Relaxed surfaces of PdSe2 (P-3m1)

Miller indices refer to the conventional cell with roughly a = 3.7 Å, c = 5.0 Å. A slab's termination, or an adsorbate's site, needn't be the most stable one. Unless it was free, the lattice is the bulk crystal's, which may come from another functional.

A (0001) slab (3 Pd and 6 Se atoms), relaxed in r2SCAN:
9
Lattice="3.7585 0 0 -1.8792 3.2549 0 0 0 26.9321" pbc="T T F"
Se 1.879 1.085 7.1
Pd 0 0 8.401
Se 0 2.17 9.68
Se 1.879 1.085 12.174
Pd 0 0 13.466
Se 0 2.17 14.758
Se 1.879 1.085 17.252
Pd 0 0 18.531
Se 0 2.17 19.832
